Relaxed structures from a DFT study of Al at the coincidence interface of Cu(111) with Ta-terminated rock-salt TaN(111)

They can include metastable forms and reference structures, such as a clean host or a free molecule. Learned potentials proposed many of the starting structures, and made any amorphous part.

A periodic cell (AlCu90N27Ta36), relaxed in r2SCAN with the first 31 atoms held:
154
Lattice="8.849 2.1896 0 -6.3207 6.5687 0 -0.1344 -0.0832 24.7872" pbc="T T T"
N 7.215 2.768 20.003
N 2.068 4.055 20.027
N 5.17 4.877 20.002
N -0.067 6.263 20.035
N 3.069 7.155 19.972
N 1.239 1.227 20.11
N 4.241 1.917 20.127
N -2.952 5.534 20.111
N -0.879 3.367 20.163
Ta 1.726 5.855 21.244
Ta 2.958 0.715 21.276
Ta 5.993 1.456 21.348
Ta 3.802 3.659 21.331
Ta 0.859 2.966 21.392
Ta -4.254 4.325 21.374
Ta -1.238 5.134 21.383
Ta -6.3 6.526 21.372
Ta -2.135 2.138 21.494
Cu 2.815 2.217 23.488
Cu 1.881 4.418 23.471
Cu -4.516 6.466 23.514
Cu 0.386 6.465 23.469
Cu 2.893 6.743 23.49
Cu -1.986 6.762 23.5
Cu 0.352 1.827 23.629
Cu 7.64 2.165 23.6
Cu 5.226 2.514 23.591
Cu -0.539 4.129 23.614
Cu -2.955 4.54 23.603
Cu 4.375 4.782 23.573
Cu -2.065 2.259 23.967
Cu 3.161 3.793 0.806
Cu -0.683 5.921 0.815
Cu -5.779 6.001 0.816
Cu 1.847 5.963 0.795
Cu 1.872 1.555 0.889
Cu 4.342 1.593 0.88
Cu 0.67 3.704 0.905
Cu -3.182 6.002 0.887
Cu 4.399 6.069 0.875
Cu 0.482 8.122 0.89
Cu -0.679 1.539 1.036
Cu -1.902 3.816 1.036
Cu 5.597 3.8 1.015
Cu 0.585 5.236 2.904
Cu 3.108 5.241 2.889
Cu -4.481 5.264 2.945
Cu 1.84 7.425 2.895
Cu 0.609 0.849 2.992
Cu 3.113 0.859 2.994
Cu 1.876 3.038 2.963
Cu 4.353 3.035 2.984
Cu 6.887 3.027 3.005
Cu -0.656 3.05 3.011
Cu -1.948 5.267 2.998
Cu 5.623 5.259 3
Cu -0.703 7.407 2.953
Cu -1.951 2.318 5.026
Cu 0.597 2.316 5.046
Cu 5.621 2.301 5.033
Cu 8.171 2.301 5.012
Cu -3.224 4.524 5.035
Cu -0.674 4.522 5.027
Cu 1.847 4.511 4.989
Cu 4.348 4.51 5.01
Cu 0.58 6.69 4.986
Cu 3.098 6.697 4.976
Cu 3.108 2.311 5.078
Cu -4.472 6.698 5.07
Cu -1.95 6.702 5.078
Cu 5.598 3.778 7.038
Cu -0.68 1.563 7.051
Cu -1.944 3.798 7.052
Cu 0.599 3.794 7.071
Cu 3.078 3.78 7.112
Cu -5.741 5.944 7.096
Cu -0.668 5.984 7.116
Cu 1.839 5.963 7.066
Cu 4.335 5.977 7.054
Cu 0.575 8.129 7.051
Cu 1.839 1.583 7.166
Cu 4.37 1.587 7.173
Cu -3.212 5.969 7.153
Cu -0.645 3.022 9.023
Cu 6.835 3.012 9.009
Cu 5.61 5.279 9.015
Cu 1.805 7.4 9.148
Cu 0.545 0.761 9.182
Cu 4.292 3.109 9.187
Cu -4.446 5.203 9.211
Cu 0.603 5.234 9.192
Cu -1.864 5.261 9.175
Cu 3.081 5.255 9.183
Cu 3.104 0.855 9.259
Cu 1.785 3.032 9.254
Cu -0.677 7.466 9.261
Cu -1.972 2.31 10.843
Cu 7.732 2.234 11.238
Cu -0.437 4.226 11.24
Cu 0.436 1.968 11.284
Cu 5.358 2.581 11.299
Cu -2.858 4.568 11.265
Cu 4.475 4.856 11.283
Cu -4.395 6.569 11.343
Al 2.987 6.841 11.308
Cu 2.933 2.318 11.359
Cu 1.986 4.505 11.387
Cu 0.487 6.54 11.401
Cu -1.887 6.816 11.362
Ta -1.949 2.348 13.314
Ta 0.196 0.154 13.454
Ta 5.998 1.518 13.544
Ta 1.016 3.069 13.529
Ta 3.905 3.7 13.53
Ta -4.091 4.532 13.499
Ta -1.142 5.26 13.508
Ta 3.103 0.874 13.557
Ta 1.822 5.943 13.706
N -0.33 1.821 14.748
N 5.69 3.341 14.66
N 1.456 7.803 14.733
N -2.396 3.966 14.752
N 3.641 5.477 14.787
N -4.498 6.206 14.802
N 2.621 2.487 14.941
N 0.386 4.615 14.902
N -1.62 6.885 14.938
Ta 2.234 4.32 15.979
Ta 0.21 6.471 15.99
Ta 1.241 1.193 16.194
Ta 4.471 2.166 16.161
Ta 7.248 2.811 16.151
Ta -0.881 3.356 16.196
Ta 5.242 4.924 16.157
Ta -2.955 5.557 16.194
Ta 3.068 7.172 16.152
N 3.107 0.865 17.183
N 1.015 3.048 17.263
N -1.108 5.262 17.253
N 3.752 3.79 17.435
N 1.739 5.874 17.488
N -0.281 7.962 17.471
N -0.033 -0.027 17.611
N -4.227 4.328 17.595
N -2.108 2.154 17.685
Ta -0.27 1.845 18.717
Ta 2.551 2.358 18.699
Ta 5.4 3.082 18.7
Ta -2.364 4.012 18.712
Ta 0.352 4.54 18.701
Ta -4.47 6.219 18.663
Ta -1.754 6.8 18.703
Ta 3.379 5.319 18.885
Ta 1.249 7.528 18.903

A periodic cell (AlCu90N27Ta36), relaxed in r2SCAN with the first 31 atoms held:
154
Lattice="8.849 2.1896 0 -6.3207 6.5687 0 -0.1344 -0.0832 24.7872" pbc="T T T"
N 7.215 2.768 20.003
N 2.068 4.055 20.027
N 5.17 4.877 20.002
N -0.067 6.263 20.035
N 3.069 7.155 19.972
N 1.239 1.227 20.11
N 4.241 1.917 20.127
N -2.952 5.534 20.111
N -0.879 3.367 20.163
Ta 1.726 5.855 21.244
Ta 2.958 0.715 21.276
Ta 5.993 1.456 21.348
Ta 3.802 3.659 21.331
Ta 0.859 2.966 21.392
Ta -4.254 4.325 21.374
Ta -1.238 5.134 21.383
Ta -6.3 6.526 21.372
Ta -2.135 2.138 21.494
Cu 2.815 2.217 23.488
Cu 1.881 4.418 23.471
Cu -4.516 6.466 23.514
Cu 0.386 6.465 23.469
Cu 2.893 6.743 23.49
Cu -1.986 6.762 23.5
Cu 0.352 1.827 23.629
Cu 7.64 2.165 23.6
Cu 5.226 2.514 23.591
Cu -0.539 4.129 23.614
Cu -2.955 4.54 23.603
Cu 4.375 4.782 23.573
Cu -2.065 2.259 23.967
Cu 3.169 3.79 0.806
Cu -0.677 5.918 0.815
Cu -5.772 5.996 0.817
Cu 1.854 5.959 0.796
Cu 1.879 1.552 0.886
Cu 4.35 1.59 0.879
Cu 0.677 3.701 0.901
Cu -3.177 5.998 0.886
Cu 4.405 6.065 0.877
Cu 0.491 8.116 0.892
Cu -0.672 1.535 1.032
Cu -1.896 3.813 1.034
Cu 5.605 3.795 1.017
Cu 0.596 5.229 2.902
Cu 3.121 5.236 2.893
Cu -4.47 5.258 2.947
Cu 1.854 7.418 2.898
Cu 0.62 0.845 2.987
Cu 3.125 0.855 2.989
Cu -0.645 3.043 3.006
Cu 1.889 3.035 2.957
Cu 4.366 3.03 2.985
Cu 6.9 3.02 3.002
Cu -1.937 5.26 2.994
Cu 5.635 5.254 3.001
Cu -0.691 7.401 2.953
Cu -1.935 2.309 5.022
Cu 0.614 2.312 5.036
Cu 5.642 2.293 5.032
Cu 8.191 2.294 5.01
Cu -3.209 4.516 5.036
Cu -0.662 4.513 5.021
Cu 1.863 4.507 4.99
Cu 4.367 4.502 5.016
Cu 0.598 6.68 4.986
Cu 3.118 6.69 4.987
Cu 3.123 2.308 5.07
Cu -4.458 6.693 5.066
Cu -1.937 6.693 5.068
Cu -0.654 1.56 7.041
Cu -1.929 3.782 7.049
Cu 5.623 3.764 7.043
Cu 0.607 8.116 7.05
Cu 4.389 1.577 7.146
Cu 0.618 3.79 7.064
Cu 3.099 3.776 7.112
Cu -5.717 5.936 7.107
Cu -3.201 5.957 7.145
Cu -0.651 5.971 7.102
Cu 1.863 5.957 7.077
Cu 4.359 5.965 7.072
Cu 1.856 1.583 7.153
Cu -0.615 3.025 9.021
Cu 6.887 3 9
Cu 5.639 5.258 9.035
Cu 0.571 0.758 9.176
Cu 3.11 0.849 9.223
Cu 1.815 3.027 9.25
Cu 4.322 3.095 9.172
Cu -4.432 5.181 9.245
Cu -1.851 5.239 9.154
Cu 0.637 5.226 9.189
Cu 3.109 5.245 9.202
Cu 1.857 7.379 9.181
Cu -0.638 7.461 9.214
Cu -1.908 2.276 10.846
Cu 7.818 2.205 11.229
Cu 0.483 1.978 11.275
Cu 5.431 2.571 11.266
Cu -0.418 4.242 11.256
Cu -2.846 4.503 11.262
Cu 4.491 4.815 11.275
Cu -4.396 6.548 11.343
Al -1.87 6.772 11.262
Cu 2.981 2.299 11.362
Cu 2.009 4.492 11.381
Cu 0.531 6.557 11.376
Cu 3.038 6.794 11.385
Ta -1.96 2.359 13.318
Ta 0.203 0.167 13.461
Ta 5.978 1.509 13.524
Ta 1.015 3.073 13.532
Ta 3.901 3.709 13.53
Ta -4.09 4.544 13.494
Ta -1.147 5.263 13.534
Ta 3.087 0.867 13.585
Ta 1.808 5.945 13.669
N -0.342 1.832 14.745
N 5.69 3.331 14.658
N 1.432 7.799 14.692
N -2.409 3.965 14.769
N 3.641 5.48 14.762
N -4.509 6.186 14.832
N 2.616 2.494 14.948
N 0.402 4.635 14.919
N -1.61 6.891 14.966
Ta 2.246 4.33 15.991
Ta 0.23 6.486 16.024
Ta 7.251 2.792 16.137
Ta 3.015 7.141 16.136
Ta 1.222 1.199 16.186
Ta 4.464 2.174 16.164
Ta -0.881 3.363 16.201
Ta 5.229 4.909 16.15
Ta -2.94 5.564 16.216
N 3.091 0.872 17.187
N 1.015 3.048 17.264
N -1.099 5.263 17.267
N 3.748 3.787 17.449
N 1.731 5.863 17.515
N -0.29 7.974 17.485
N -0.022 -0.035 17.607
N -4.244 4.336 17.569
N -2.105 2.147 17.673
Ta -0.272 1.838 18.714
Ta 2.548 2.358 18.702
Ta 5.396 3.091 18.706
Ta -2.376 4.006 18.704
Ta 0.351 4.534 18.706
Ta -4.465 6.219 18.666
Ta -1.761 6.799 18.704
Ta 3.377 5.326 18.885
Ta 1.252 7.531 18.909

A periodic cell (AlCu90N27Ta36), relaxed in r2SCAN with the first 31 atoms held:
154
Lattice="8.849 2.1896 0 -6.3207 6.5687 0 -0.1344 -0.0832 24.7872" pbc="T T T"
N 7.215 2.768 20.003
N 2.068 4.055 20.027
N 5.17 4.877 20.002
N -0.067 6.263 20.035
N 3.069 7.155 19.972
N 1.239 1.227 20.11
N 4.241 1.917 20.127
N -2.952 5.534 20.111
N -0.879 3.367 20.163
Ta 1.726 5.855 21.244
Ta 2.958 0.715 21.276
Ta 5.993 1.456 21.348
Ta 3.802 3.659 21.331
Ta 0.859 2.966 21.392
Ta -4.254 4.325 21.374
Ta -1.238 5.134 21.383
Ta -6.3 6.526 21.372
Ta -2.135 2.138 21.494
Cu 2.815 2.217 23.488
Cu 1.881 4.418 23.471
Cu -4.516 6.466 23.514
Cu 0.386 6.465 23.469
Cu 2.893 6.743 23.49
Cu -1.986 6.762 23.5
Cu 0.352 1.827 23.629
Cu 7.64 2.165 23.6
Cu 5.226 2.514 23.591
Cu -0.539 4.129 23.614
Cu -2.955 4.54 23.603
Cu 4.375 4.782 23.573
Cu -2.065 2.259 23.967
Cu 3.156 3.789 0.807
Cu -0.689 5.916 0.814
Cu 1.841 5.958 0.795
Cu 3.066 8.185 0.816
Cu 1.868 1.551 0.889
Cu 4.336 1.59 0.878
Cu 0.664 3.699 0.904
Cu -3.189 5.997 0.888
Cu 4.393 6.064 0.878
Cu 0.477 8.117 0.888
Cu -0.684 1.533 1.034
Cu -1.909 3.812 1.037
Cu 5.593 3.796 1.016
Cu 0.575 5.228 2.901
Cu 3.099 5.234 2.892
Cu -4.491 5.257 2.949
Cu 1.832 7.417 2.894
Cu 0.6 0.841 2.991
Cu 3.104 0.853 2.993
Cu -0.665 3.041 3.009
Cu 1.868 3.032 2.959
Cu 4.345 3.029 2.985
Cu 6.879 3.019 3.003
Cu -1.959 5.26 2.996
Cu 5.614 5.252 3.002
Cu -0.713 7.401 2.951
Cu -1.964 2.308 5.025
Cu 0.585 2.304 5.038
Cu 5.611 2.293 5.034
Cu 8.16 2.288 5.01
Cu -3.236 4.515 5.039
Cu -0.69 4.511 5.02
Cu 1.833 4.503 4.988
Cu 4.336 4.502 5.016
Cu 0.568 6.679 4.981
Cu 3.087 6.689 4.981
Cu 3.093 2.306 5.076
Cu -4.485 6.689 5.074
Cu -1.968 6.693 5.074
Cu -0.692 1.548 7.041
Cu 5.585 3.768 7.044
Cu -1.962 3.785 7.053
Cu 0.58 3.777 7.058
Cu 3.06 3.775 7.117
Cu -5.754 5.931 7.108
Cu -0.689 5.97 7.098
Cu 1.825 5.955 7.066
Cu 4.319 5.969 7.064
Cu 0.564 8.113 7.051
Cu 1.822 1.575 7.167
Cu 4.348 1.58 7.157
Cu -3.235 5.957 7.163
Cu -0.665 3.002 9.017
Cu 6.832 2.999 9.004
Cu 5.59 5.276 9.024
Cu 0.531 0.748 9.183
Cu 4.278 3.099 9.182
Cu 0.588 5.207 9.152
Cu 3.067 5.248 9.197
Cu -1.883 5.25 9.173
Cu 1.806 7.383 9.176
Cu -0.703 7.461 9.218
Cu 3.081 0.847 9.258
Cu 1.769 3.023 9.254
Cu -4.473 5.188 9.25
Cu -1.995 2.286 10.842
Cu 7.751 2.228 11.246
Cu -0.459 4.194 11.232
Cu 0.429 1.96 11.28
Cu 5.351 2.565 11.29
Cu -2.873 4.551 11.267
Cu 4.452 4.851 11.275
Al 0.473 6.527 11.307
Cu 2.92 2.305 11.355
Cu 1.975 4.503 11.393
Cu -4.425 6.552 11.351
Cu -1.916 6.807 11.355
Cu 2.992 6.821 11.388
Ta -1.955 2.343 13.314
Ta 0.197 0.161 13.468
Ta 5.992 1.525 13.543
Ta 1.011 3.064 13.529
Ta 3.894 3.701 13.518
Ta -4.108 4.535 13.492
Ta -1.15 5.257 13.504
Ta 3.089 0.871 13.558
Ta 1.807 5.95 13.708
N 5.677 3.348 14.665
N -2.398 3.972 14.742
N 1.439 7.804 14.736
N -0.341 1.828 14.754
N 3.651 5.46 14.775
N -4.5 6.2 14.808
N 2.623 2.495 14.943
N 0.39 4.632 14.9
N -1.619 6.888 14.935
Ta 2.23 4.331 15.979
Ta 0.206 6.478 16.014
Ta 3.059 7.155 16.142
Ta 1.239 1.198 16.188
Ta 4.472 2.163 16.162
Ta 7.237 2.807 16.152
Ta -0.884 3.366 16.2
Ta 5.25 4.936 16.153
Ta -2.957 5.553 16.192
N 3.104 0.864 17.18
N 1.014 3.049 17.263
N -1.112 5.267 17.26
N 3.758 3.795 17.425
N 1.737 5.873 17.498
N -0.286 7.967 17.487
N -0.028 -0.031 17.599
N -4.233 4.336 17.593
N -2.102 2.152 17.685
Ta -0.266 1.843 18.715
Ta 2.555 2.363 18.696
Ta 5.396 3.087 18.702
Ta -2.368 4.008 18.711
Ta 0.352 4.538 18.702
Ta -4.467 6.224 18.665
Ta -1.759 6.803 18.706
Ta 3.376 5.32 18.883
Ta 1.253 7.529 18.907

A periodic cell (AlCu90N27Ta36), relaxed in r2SCAN with the first 31 atoms held:
154
Lattice="8.849 2.1896 0 -6.3207 6.5687 0 -0.1344 -0.0832 24.7872" pbc="T T T"
N 7.215 2.768 20.003
N 2.068 4.055 20.027
N 5.17 4.877 20.002
N -0.067 6.263 20.035
N 3.069 7.155 19.972
N 1.239 1.227 20.11
N 4.241 1.917 20.127
N -2.952 5.534 20.111
N -0.879 3.367 20.163
Ta 1.726 5.855 21.244
Ta 2.958 0.715 21.276
Ta 5.993 1.456 21.348
Ta 3.802 3.659 21.331
Ta 0.859 2.966 21.392
Ta -4.254 4.325 21.374
Ta -1.238 5.134 21.383
Ta -6.3 6.526 21.372
Ta -2.135 2.138 21.494
Cu 2.815 2.217 23.488
Cu 1.881 4.418 23.471
Cu -4.516 6.466 23.514
Cu 0.386 6.465 23.469
Cu 2.893 6.743 23.49
Cu -1.986 6.762 23.5
Cu 0.352 1.827 23.629
Cu 7.64 2.165 23.6
Cu 5.226 2.514 23.591
Cu -0.539 4.129 23.614
Cu -2.955 4.54 23.603
Cu 4.375 4.782 23.573
Cu -2.065 2.259 23.967
Cu 3.152 3.792 0.807
Cu -0.692 5.919 0.814
Cu 1.838 5.962 0.796
Cu 3.061 8.189 0.816
Cu 1.863 1.554 0.889
Cu 4.333 1.592 0.877
Cu 0.66 3.704 0.906
Cu -3.193 5.999 0.887
Cu 4.389 6.067 0.875
Cu 0.473 8.12 0.889
Cu -0.687 1.536 1.035
Cu -1.912 3.815 1.034
Cu 5.589 3.799 1.013
Cu 0.57 5.235 2.904
Cu 3.094 5.239 2.892
Cu -4.499 5.261 2.945
Cu 1.826 7.423 2.897
Cu 0.593 0.847 2.992
Cu 3.097 0.857 2.989
Cu -0.671 3.047 3.007
Cu 1.862 3.037 2.96
Cu 4.34 3.033 2.981
Cu 6.873 3.023 3.003
Cu -1.965 5.264 2.992
Cu 5.609 5.257 2.998
Cu -0.719 7.405 2.953
Cu -1.969 2.314 5.022
Cu 0.577 2.316 5.04
Cu 5.605 2.298 5.034
Cu 8.151 2.297 5.016
Cu -3.248 4.52 5.03
Cu -0.699 4.52 5.02
Cu 1.827 4.511 4.989
Cu 4.332 4.506 5.01
Cu 0.559 6.687 4.989
Cu 3.077 6.694 4.984
Cu 3.088 2.31 5.068
Cu -4.495 6.694 5.067
Cu -1.976 6.696 5.071
Cu -0.699 1.562 7.047
Cu -1.977 3.794 7.042
Cu 5.584 3.773 7.041
Cu 1.814 1.581 7.146
Cu 0.568 3.797 7.061
Cu 3.057 3.78 7.105
Cu -5.766 5.938 7.11
Cu -3.248 5.957 7.149
Cu -0.699 5.981 7.107
Cu 1.812 5.963 7.078
Cu 4.308 5.971 7.059
Cu 0.557 8.122 7.064
Cu 4.346 1.581 7.15
Cu -0.69 3.032 9.012
Cu 6.829 3.007 9.017
Cu 5.574 5.281 9.02
Cu 0.52 0.763 9.178
Cu 3.077 0.84 9.221
Cu 1.743 3.043 9.21
Cu 4.285 3.103 9.166
Cu -4.487 5.197 9.245
Cu 0.572 5.246 9.191
Cu -1.898 5.26 9.164
Cu 3.051 5.263 9.192
Cu 1.797 7.39 9.191
Cu -0.697 7.464 9.252
Cu -2.004 2.311 10.842
Cu 7.767 2.228 11.24
Cu -0.475 4.248 11.231
Cu 0.399 1.994 11.27
Al 2.932 2.333 11.256
Cu 5.387 2.576 11.3
Cu -2.891 4.556 11.251
Cu 4.429 4.843 11.283
Cu -4.42 6.575 11.35
Cu 1.935 4.528 11.371
Cu 0.475 6.569 11.395
Cu -1.905 6.799 11.355
Cu 2.992 6.829 11.385
Ta -1.946 2.349 13.314
Ta 0.206 0.166 13.457
Ta 1.025 3.064 13.526
Ta 3.901 3.7 13.539
Ta -4.093 4.537 13.486
Ta -1.139 5.259 13.514
Ta 3.106 0.863 13.58
Ta 6.003 1.517 13.555
Ta 1.82 5.942 13.678
N -0.33 1.827 14.75
N 5.696 3.341 14.665
N -2.396 3.965 14.746
N 1.458 7.805 14.715
N 3.642 5.477 14.769
N -4.502 6.199 14.812
N 0.403 4.622 14.905
N -1.616 6.882 14.948
N 2.62 2.497 14.961
Ta 2.242 4.339 15.996
Ta 0.215 6.478 15.995
Ta 7.254 2.804 16.148
Ta 5.238 4.926 16.145
Ta 3.05 7.155 16.141
Ta 1.237 1.198 16.196
Ta 4.472 2.167 16.167
Ta -0.876 3.36 16.194
Ta -2.948 5.553 16.192
N 3.105 0.862 17.184
N 1.017 3.05 17.267
N -1.103 5.263 17.255
N 3.758 3.791 17.44
N 1.734 5.875 17.5
N -0.281 7.965 17.477
N -0.025 -0.034 17.608
N -4.234 4.334 17.588
N -2.109 2.155 17.678
Ta -0.271 1.841 18.714
Ta 2.552 2.357 18.7
Ta 5.4 3.085 18.704
Ta -2.368 4.012 18.709
Ta 0.349 4.539 18.703
Ta -4.466 6.223 18.666
Ta -1.752 6.799 18.703
Ta 3.379 5.322 18.888
Ta 1.252 7.526 18.903

A periodic cell (AlCu90N27Ta36), relaxed in r2SCAN with the first 31 atoms held:
154
Lattice="8.849 2.1896 0 -6.3207 6.5687 0 -0.1344 -0.0832 24.7872" pbc="T T T"
N 7.215 2.768 20.003
N 2.068 4.055 20.027
N 5.17 4.877 20.002
N -0.067 6.263 20.035
N 3.069 7.155 19.972
N 1.239 1.227 20.11
N 4.241 1.917 20.127
N -2.952 5.534 20.111
N -0.879 3.367 20.163
Ta 1.726 5.855 21.244
Ta 2.958 0.715 21.276
Ta 5.993 1.456 21.348
Ta 3.802 3.659 21.331
Ta 0.859 2.966 21.392
Ta -4.254 4.325 21.374
Ta -1.238 5.134 21.383
Ta -6.3 6.526 21.372
Ta -2.135 2.138 21.494
Cu 2.815 2.217 23.488
Cu 1.881 4.418 23.471
Cu -4.516 6.466 23.514
Cu 0.386 6.465 23.469
Cu 2.893 6.743 23.49
Cu -1.986 6.762 23.5
Cu 0.352 1.827 23.629
Cu 7.64 2.165 23.6
Cu 5.226 2.514 23.591
Cu -0.539 4.129 23.614
Cu -2.955 4.54 23.603
Cu 4.375 4.782 23.573
Cu -2.065 2.259 23.967
Cu 3.163 3.785 0.806
Cu -0.683 5.914 0.814
Cu 1.848 5.954 0.795
Cu 3.071 8.181 0.817
Cu 1.873 1.546 0.887
Cu 4.343 1.585 0.879
Cu 0.67 3.695 0.902
Cu -3.183 5.993 0.889
Cu 4.399 6.06 0.877
Cu 0.484 8.112 0.891
Cu -0.678 1.529 1.035
Cu -1.902 3.809 1.036
Cu 5.6 3.79 1.017
Cu -4.481 5.249 2.946
Cu 0.586 5.221 2.9
Cu 3.111 5.227 2.89
Cu 1.842 7.409 2.896
Cu 0.609 0.833 2.993
Cu 3.113 0.845 2.993
Cu -0.655 3.035 3.009
Cu 1.877 3.023 2.958
Cu 4.355 3.02 2.985
Cu 6.89 3.01 3.006
Cu 5.626 5.245 3.001
Cu -1.947 5.253 2.996
Cu -0.703 7.394 2.955
Cu -1.949 2.297 5.025
Cu 0.597 2.296 5.04
Cu 5.624 2.282 5.039
Cu 8.173 2.278 5.017
Cu -3.222 4.506 5.034
Cu -0.674 4.504 5.02
Cu 1.848 4.493 4.983
Cu 4.354 4.489 5.011
Cu 0.581 6.67 4.986
Cu 3.101 6.677 4.981
Cu 3.108 2.291 5.074
Cu -4.473 6.675 5.072
Cu -1.954 6.682 5.078
Cu -0.676 1.537 7.049
Cu -1.942 3.775 7.045
Cu 5.605 3.755 7.047
Cu 0.6 3.771 7.06
Cu 3.083 3.757 7.1
Cu -5.739 5.914 7.114
Cu 1.84 5.942 7.065
Cu -0.671 5.961 7.108
Cu 4.345 5.954 7.055
Cu 0.58 8.098 7.061
Cu 1.839 1.553 7.155
Cu 4.369 1.562 7.168
Cu -3.217 5.941 7.164
Cu -0.65 3 9.014
Cu 6.847 2.976 9.014
Cu 5.624 5.262 9.021
Cu 0.546 0.735 9.186
Cu 1.789 2.997 9.214
Cu 4.298 3.083 9.182
Cu -1.863 5.239 9.173
Cu 0.602 5.213 9.178
Cu 3.098 5.243 9.157
Cu 1.821 7.368 9.187
Cu 3.101 0.824 9.257
Cu -4.454 5.173 9.251
Cu -0.676 7.439 9.258
Cu -1.954 2.265 10.844
Cu 7.768 2.196 11.243
Cu -0.452 4.205 11.245
Cu 0.45 1.953 11.284
Cu 2.944 2.277 11.347
Cu 5.376 2.552 11.291
Cu -2.853 4.541 11.262
Al 2.003 4.49 11.301
Cu 4.498 4.845 11.265
Cu -4.404 6.537 11.35
Cu 0.489 6.53 11.393
Cu -1.883 6.785 11.365
Cu 3.004 6.805 11.394
Ta -1.948 2.345 13.315
Ta 0.202 0.15 13.46
Ta 5.999 1.51 13.543
Ta 1.01 3.059 13.537
Ta 3.904 3.7 13.507
Ta -4.091 4.538 13.49
Ta -1.148 5.256 13.519
Ta 3.1 0.86 13.559
Ta 1.807 5.936 13.704
N 5.684 3.338 14.654
N 1.443 7.814 14.735
N -0.336 1.82 14.755
N -2.398 3.961 14.755
N 3.643 5.459 14.753
N -4.503 6.196 14.813
N 2.629 2.494 14.941
N 0.408 4.622 14.914
N -1.619 6.887 14.943
Ta 2.253 4.327 16.006
Ta 0.211 6.472 16
Ta 7.237 2.816 16.147
Ta 3.052 7.138 16.138
Ta 1.24 1.195 16.192
Ta 4.472 2.166 16.159
Ta -0.878 3.357 16.206
Ta 5.23 4.92 16.15
Ta -2.952 5.556 16.195
N 3.105 0.866 17.183
N 1.018 3.045 17.266
N -1.108 5.262 17.259
N 3.76 3.782 17.454
N 1.733 5.871 17.503
N -0.281 7.965 17.473
N -0.028 -0.035 17.592
N -4.233 4.332 17.589
N -2.111 2.159 17.684
Ta -0.271 1.838 18.714
Ta 2.549 2.353 18.702
Ta 5.405 3.079 18.705
Ta -2.37 4.011 18.711
Ta 0.351 4.537 18.703
Ta -4.47 6.221 18.663
Ta -1.754 6.803 18.703
Ta 3.377 5.325 18.892
Ta 1.252 7.526 18.9
